Relaxed surfaces of Rh2P2SbSn (P21)

Miller indices refer to the conventional cell with roughly a = 6.2 Å, b = 6.2 Å, c = 6.2 Å, beta = 111.6°. A slab's termination, or an adsorbate's site, needn't be the most stable one. Unless it was free, the lattice is the bulk crystal's, which may come from another functional.

A (100) slab (8 P, 8 Rh, 4 Sb and 4 Sn atoms), relaxed in RPBE:
24
Lattice="6.3505 0 0 0 6.2678 0 0 0 24.203" pbc="T T F"
Sb 0.86 3.717 7.196
Sn 2.383 0.656 7.639
Rh 6.249 1.411 8.099
Rh 3.269 4.486 8.111
P 5.477 5.394 8.23
P 4.187 2.376 8.256
P 0.808 1.874 10.125
P 2.211 4.956 10.082
Rh 2.974 2.692 10.267
Rh 0.065 5.924 10.357
Sb 3.91 0.335 11.214
Sn 5.433 3.51 11.225
Sn 2.257 2.758 12.978
Sb 0.734 5.933 12.989
Rh 3.24 0.344 13.846
Rh 6.149 3.576 13.936
P 5.386 1.312 14.121
P 3.983 4.393 14.078
P 1.011 3.891 15.947
P 2.301 0.874 15.973
Rh 0.094 1.782 16.092
Rh 3.074 4.857 16.104
Sn 5.558 5.612 16.564
Sb 4.036 2.551 17.007

A (100) slab with C added as an adsorbate (1 C, 8 P, 8 Rh, 4 Sb and 4 Sn atoms), relaxed in RPBE with the first 14 atoms held:
25
Lattice="0 6.2678 0 -6.3505 0 0 0 0 24.203" pbc="T T F"
Sb -5.49 3.717 5.946
Sn -3.968 0.656 6.389
Rh -0.101 1.411 6.849
Rh -3.082 4.486 6.861
P -2.164 2.376 7.006
P -0.874 5.394 6.98
P -4.139 4.956 8.832
P -5.543 1.874 8.875
Rh -3.377 2.692 9.017
Rh -6.285 5.924 9.107
Sb -2.441 0.335 9.964
Sn -0.918 3.51 9.975
Sn -4.093 2.758 11.728
Sb -5.616 5.933 11.739
Rh -3.092 0.332 12.558
Rh -0.184 3.57 12.716
P -2.34 4.373 12.831
P -0.954 1.327 12.92
P -4.177 0.666 14.561
P -5.436 4.014 14.743
Rh -3.287 4.833 14.864
Rh -6.184 1.861 14.966
Sn -0.896 5.774 15.407
C -4.178 1.875 15.766
Sb -2.339 2.827 16.311

A (100) slab with C added as an adsorbate (1 C, 8 P, 8 Rh, 4 Sb and 4 Sn atoms), relaxed in RPBE with the first 14 atoms held:
25
Lattice="0 6.2678 0 -6.3505 0 0 0 0 24.203" pbc="T T F"
Sb -5.49 3.717 5.946
Sn -3.968 0.656 6.389
Rh -0.101 1.411 6.849
Rh -3.082 4.486 6.861
P -2.164 2.376 7.006
P -0.874 5.394 6.98
P -4.139 4.956 8.832
P -5.543 1.874 8.875
Rh -3.377 2.692 9.017
Rh -6.285 5.924 9.107
Sb -2.441 0.335 9.964
Sn -0.918 3.51 9.975
Sn -4.093 2.758 11.728
Sb -5.616 5.933 11.739
Rh -3.121 0.306 12.57
Rh -0.193 3.58 12.691
P -0.968 1.323 12.874
P -2.359 4.372 12.927
P -4.259 0.891 14.526
P -5.31 3.937 14.693
Rh -6.287 1.863 14.88
Rh -3.263 4.99 14.995
Sn -0.753 5.722 15.465
C -3.098 0.747 15.783
Sb -2.083 2.602 16.269

A (100) slab with C added as an adsorbate (1 C, 8 P, 8 Rh, 4 Sb and 4 Sn atoms), relaxed in RPBE with the first 14 atoms held:
25
Lattice="0 6.2678 0 -6.3505 0 0 0 0 24.203" pbc="T T F"
Sb -5.49 3.717 5.946
Sn -3.968 0.656 6.389
Rh -0.101 1.411 6.849
Rh -3.082 4.486 6.861
P -2.164 2.376 7.006
P -0.874 5.394 6.98
P -4.139 4.956 8.832
P -5.543 1.874 8.875
Rh -3.377 2.692 9.017
Rh -6.285 5.924 9.107
Sb -2.441 0.335 9.964
Sn -0.918 3.51 9.975
Sn -4.093 2.758 11.728
Sb -5.616 5.933 11.739
Rh -3.115 0.33 12.573
Rh -0.182 3.595 12.664
P -2.343 4.398 12.7
P -0.994 1.336 12.858
P -5.166 3.904 14.566
Rh -2.997 4.674 14.839
P -3.681 0.672 14.861
Rh -6.331 1.916 14.862
Sn -0.502 5.487 15.698
C -5.17 0.753 15.793
Sb -2.228 2.467 16.123

A (100) slab (8 P, 8 Rh, 4 Sb and 4 Sn atoms), relaxed in RPBE with the first 14 atoms held:
24
Lattice="0 6.2678 0 -6.3505 0 0 0 0 24.203" pbc="T T F"
Sb -5.49 3.717 5.946
Sn -3.968 0.656 6.389
Rh -0.101 1.411 6.849
Rh -3.082 4.486 6.861
P -2.164 2.376 7.006
P -0.874 5.394 6.98
P -4.139 4.956 8.832
P -5.543 1.874 8.875
Rh -3.377 2.692 9.017
Rh -6.285 5.924 9.107
Sb -2.441 0.335 9.964
Sn -0.918 3.51 9.975
Sn -4.093 2.758 11.728
Sb -5.616 5.933 11.739
Rh -3.115 0.345 12.595
Rh -0.206 3.576 12.677
P -2.374 4.395 12.832
P -0.965 1.317 12.87
P -4.062 0.894 14.707
P -5.362 3.908 14.695
Rh -6.274 1.796 14.849
Rh -3.295 4.867 14.852
Sn -0.817 5.629 15.311
Sb -2.336 2.561 15.772

A (100) slab with CH3 added as an adsorbate (1 C, 3 H, 8 P, 8 Rh, 4 Sb and 4 Sn atoms), relaxed in RPBE with the first 14 atoms held:
28
Lattice="0 6.2678 0 -6.3505 0 0 0 0 24.203" pbc="T T F"
Sb -5.49 3.717 5.946
Sn -3.968 0.656 6.389
Rh -0.101 1.411 6.849
Rh -3.082 4.486 6.861
P -2.164 2.376 7.006
P -0.874 5.394 6.98
P -4.139 4.956 8.832
P -5.543 1.874 8.875
Rh -3.377 2.692 9.017
Rh -6.285 5.924 9.107
Sb -2.441 0.335 9.964
Sn -0.918 3.51 9.975
Sn -4.093 2.758 11.728
Sb -5.616 5.933 11.739
Rh -3.113 0.347 12.598
Rh -0.207 3.567 12.687
P -2.365 4.409 12.817
P -0.958 1.308 12.879
P -4.115 0.852 14.68
P -5.397 3.891 14.753
Rh -3.316 4.859 14.844
Rh -6.269 1.756 14.879
Sn -0.835 5.609 15.359
Sb -2.383 2.523 15.743
C -2.849 2.37 17.895
H -3.901 2.64 18.05
H -2.668 1.338 18.221
H -2.194 3.059 18.442

A (100) slab with CH3 added as an adsorbate (1 C, 3 H, 8 P, 8 Rh, 4 Sb and 4 Sn atoms), relaxed in RPBE with the first 14 atoms held:
28
Lattice="0 6.2678 0 -6.3505 0 0 0 0 24.203" pbc="T T F"
Sb -5.49 3.717 5.946
Sn -3.968 0.656 6.389
Rh -0.101 1.411 6.849
Rh -3.082 4.486 6.861
P -2.164 2.376 7.006
P -0.874 5.394 6.98
P -4.139 4.956 8.832
P -5.543 1.874 8.875
Rh -3.377 2.692 9.017
Rh -6.285 5.924 9.107
Sb -2.441 0.335 9.964
Sn -0.918 3.51 9.975
Sn -4.093 2.758 11.728
Sb -5.616 5.933 11.739
Rh -3.112 0.348 12.593
Rh -0.203 3.544 12.634
P -0.961 1.308 12.877
P -2.348 4.412 12.856
P -4.093 0.894 14.698
P -5.468 4.008 14.656
Rh -6.292 1.805 14.847
Rh -3.322 4.908 14.839
Sb -2.367 2.593 15.634
Sn -0.813 5.695 15.851
C -0.478 5.579 18.046
H -5.838 5.988 18.287
H -0.541 4.532 18.368
H -1.255 6.17 18.549
